Relaxed surfaces of TaMoN (P4/nmm)

Miller indices refer to the conventional cell with roughly a = 3.1 Å, c = 7.8 Å. A slab's termination, or an adsorbate's site, needn't be the most stable one. Unless it was free, the lattice is the bulk crystal's, which may come from another functional.

A (110) slab (8 Mo, 8 N and 8 Ta atoms), relaxed in RPBE:
24
Lattice="4.3922 0 0 0 7.8749 0 0 0 21.4882" pbc="T T F"
N 0 1.028 7.318
N 2.196 6.847 7.318
Mo 0 3.182 7.468
Mo 2.196 4.693 7.468
Ta 2.196 1.131 7.585
Ta 0 6.744 7.585
Ta 0 1.321 9.609
Mo 2.196 3.2 9.612
Mo 0 4.675 9.612
Ta 2.196 6.554 9.609
N 2.196 0.984 9.67
N 0 6.891 9.67
N 0 0.984 11.818
N 2.196 6.891 11.818
Ta 2.196 1.321 11.879
Mo 0 3.2 11.876
Mo 2.196 4.675 11.876
Ta 0 6.554 11.879
Ta 0 1.131 13.903
Ta 2.196 6.744 13.903
Mo 2.196 3.182 14.02
Mo 0 4.693 14.02
N 2.196 1.028 14.17
N 0 6.847 14.17

A (110) slab with CO added as an adsorbate (1 C, 16 Mo, 16 N, 1 O and 16 Ta atoms), relaxed in RPBE with the first 24 atoms held:
50
Lattice="-8.7843 0 0 -4.3922 -7.8749 0 0 0 21.4882" pbc="T T F"
N -8.784 -6.847 6.068
N -4.392 -6.847 6.068
N -6.588 -1.028 6.068
N -2.196 -1.028 6.068
Mo -8.784 -4.693 6.218
Mo -4.392 -4.693 6.218
Mo -6.588 -3.182 6.218
Mo -2.196 -3.182 6.218
Ta -10.98 -6.744 6.335
Ta -6.588 -6.744 6.335
Ta -8.784 -1.131 6.335
Ta -4.392 -1.131 6.335
N -10.98 -6.891 8.42
N -6.588 -6.891 8.42
Ta -8.784 -6.554 8.359
Ta -4.392 -6.554 8.359
Mo -10.98 -4.675 8.362
Mo -6.588 -4.675 8.362
Mo -8.784 -3.2 8.362
Mo -4.392 -3.2 8.362
Ta -6.588 -1.321 8.359
Ta -2.196 -1.321 8.359
N -8.784 -0.984 8.42
N -4.392 -0.984 8.42
N -8.784 -6.887 10.543
N -4.392 -6.9 10.564
Ta -10.969 -6.546 10.61
Ta -6.599 -6.546 10.61
Mo -8.784 -4.676 10.624
Mo -4.392 -4.683 10.616
Mo -6.598 -3.186 10.63
Mo -2.187 -3.186 10.63
Ta -8.784 -1.303 10.606
Ta -4.392 -1.294 10.634
N -6.586 -0.968 10.561
N -2.199 -0.968 10.561
Ta -4.392 -6.816 12.634
Ta -6.591 -1.162 12.643
Ta -2.193 -1.162 12.643
Ta -8.784 -6.632 12.748
Mo -11.013 -4.684 12.765
Mo -6.556 -4.684 12.765
Mo -4.392 -3.187 12.752
N -10.992 -6.856 12.861
N -6.576 -6.856 12.861
Mo -8.784 -3.249 12.89
N -4.392 -1.012 12.865
N -8.784 -1.078 12.96
C -8.784 -4.803 14.153
O -8.784 -5.906 14.83

A (110) slab with CO added as an adsorbate (1 C, 16 Mo, 16 N, 1 O and 16 Ta atoms), relaxed in RPBE with the first 24 atoms held:
50
Lattice="-8.7843 0 0 -4.3922 -7.8749 0 0 0 21.4882" pbc="T T F"
N -8.784 -6.847 6.068
N -4.392 -6.847 6.068
N -6.588 -1.028 6.068
N -2.196 -1.028 6.068
Mo -8.784 -4.693 6.218
Mo -4.392 -4.693 6.218
Mo -6.588 -3.182 6.218
Mo -2.196 -3.182 6.218
Ta -10.98 -6.744 6.335
Ta -6.588 -6.744 6.335
Ta -8.784 -1.131 6.335
Ta -4.392 -1.131 6.335
N -10.98 -6.891 8.42
N -6.588 -6.891 8.42
Ta -8.784 -6.554 8.359
Ta -4.392 -6.554 8.359
Mo -10.98 -4.675 8.362
Mo -6.588 -4.675 8.362
Mo -8.784 -3.2 8.362
Mo -4.392 -3.2 8.362
Ta -6.588 -1.321 8.359
Ta -2.196 -1.321 8.359
N -8.784 -0.984 8.42
N -4.392 -0.984 8.42
N -8.78 -6.901 10.555
N -4.391 -6.901 10.556
Ta -10.979 -6.596 10.604
Ta -6.59 -6.548 10.61
Mo -8.804 -4.679 10.62
Mo -4.38 -4.682 10.627
Mo -6.584 -3.2 10.64
Mo -2.2 -3.201 10.597
Ta -8.79 -1.333 10.615
Ta -4.373 -1.333 10.637
N -6.586 -0.996 10.569
N -2.19 -0.982 10.567
Ta -8.794 -6.679 12.635
Ta -4.393 -6.685 12.625
Ta -6.56 -1.155 12.646
Ta -2.2 -1.051 12.694
Mo -10.961 -4.786 12.777
Mo -6.641 -4.625 12.77
Mo -4.324 -3.178 12.828
Mo -8.889 -3.136 12.802
N -8.759 -0.974 12.837
N -10.99 -6.908 12.911
N -6.583 -6.776 12.916
N -4.404 -0.97 12.911
C -2.211 -2.899 13.797
O -3.029 -3.627 14.585

A (110) slab with CO added as an adsorbate (1 C, 16 Mo, 16 N, 1 O and 16 Ta atoms), relaxed in RPBE with the first 24 atoms held:
50
Lattice="-8.7843 0 0 -4.3922 -7.8749 0 0 0 21.4882" pbc="T T F"
N -8.784 -6.847 6.068
N -4.392 -6.847 6.068
N -6.588 -1.028 6.068
N -2.196 -1.028 6.068
Mo -8.784 -4.693 6.218
Mo -4.392 -4.693 6.218
Mo -6.588 -3.182 6.218
Mo -2.196 -3.182 6.218
Ta -10.98 -6.744 6.335
Ta -6.588 -6.744 6.335
Ta -8.784 -1.131 6.335
Ta -4.392 -1.131 6.335
N -10.98 -6.891 8.42
N -6.588 -6.891 8.42
Ta -8.784 -6.554 8.359
Ta -4.392 -6.554 8.359
Mo -10.98 -4.675 8.362
Mo -6.588 -4.675 8.362
Mo -8.784 -3.2 8.362
Mo -4.392 -3.2 8.362
Ta -6.588 -1.321 8.359
Ta -2.196 -1.321 8.359
N -8.784 -0.984 8.42
N -4.392 -0.984 8.42
N -8.784 -6.893 10.565
N -4.393 -6.902 10.559
Ta -10.977 -6.553 10.622
Ta -6.592 -6.553 10.621
Mo -8.784 -4.677 10.61
Mo -4.392 -4.688 10.602
Mo -6.577 -3.201 10.63
Mo -2.208 -3.2 10.63
Ta -8.784 -1.316 10.62
Ta -4.392 -1.32 10.606
N -6.587 -0.98 10.566
N -2.197 -0.98 10.566
Ta -8.785 -6.765 12.642
Ta -4.392 -6.766 12.629
Ta -6.581 -1.124 12.645
Ta -2.205 -1.127 12.646
Mo -8.784 -3.191 12.747
Mo -10.954 -4.69 12.776
Mo -6.614 -4.691 12.776
N -10.982 -6.843 12.918
N -6.587 -6.845 12.913
Mo -4.393 -3.233 12.865
N -8.785 -1.048 12.925
N -4.393 -1.028 12.902
C -4.404 -3.881 14.78
O -4.41 -4.237 15.904
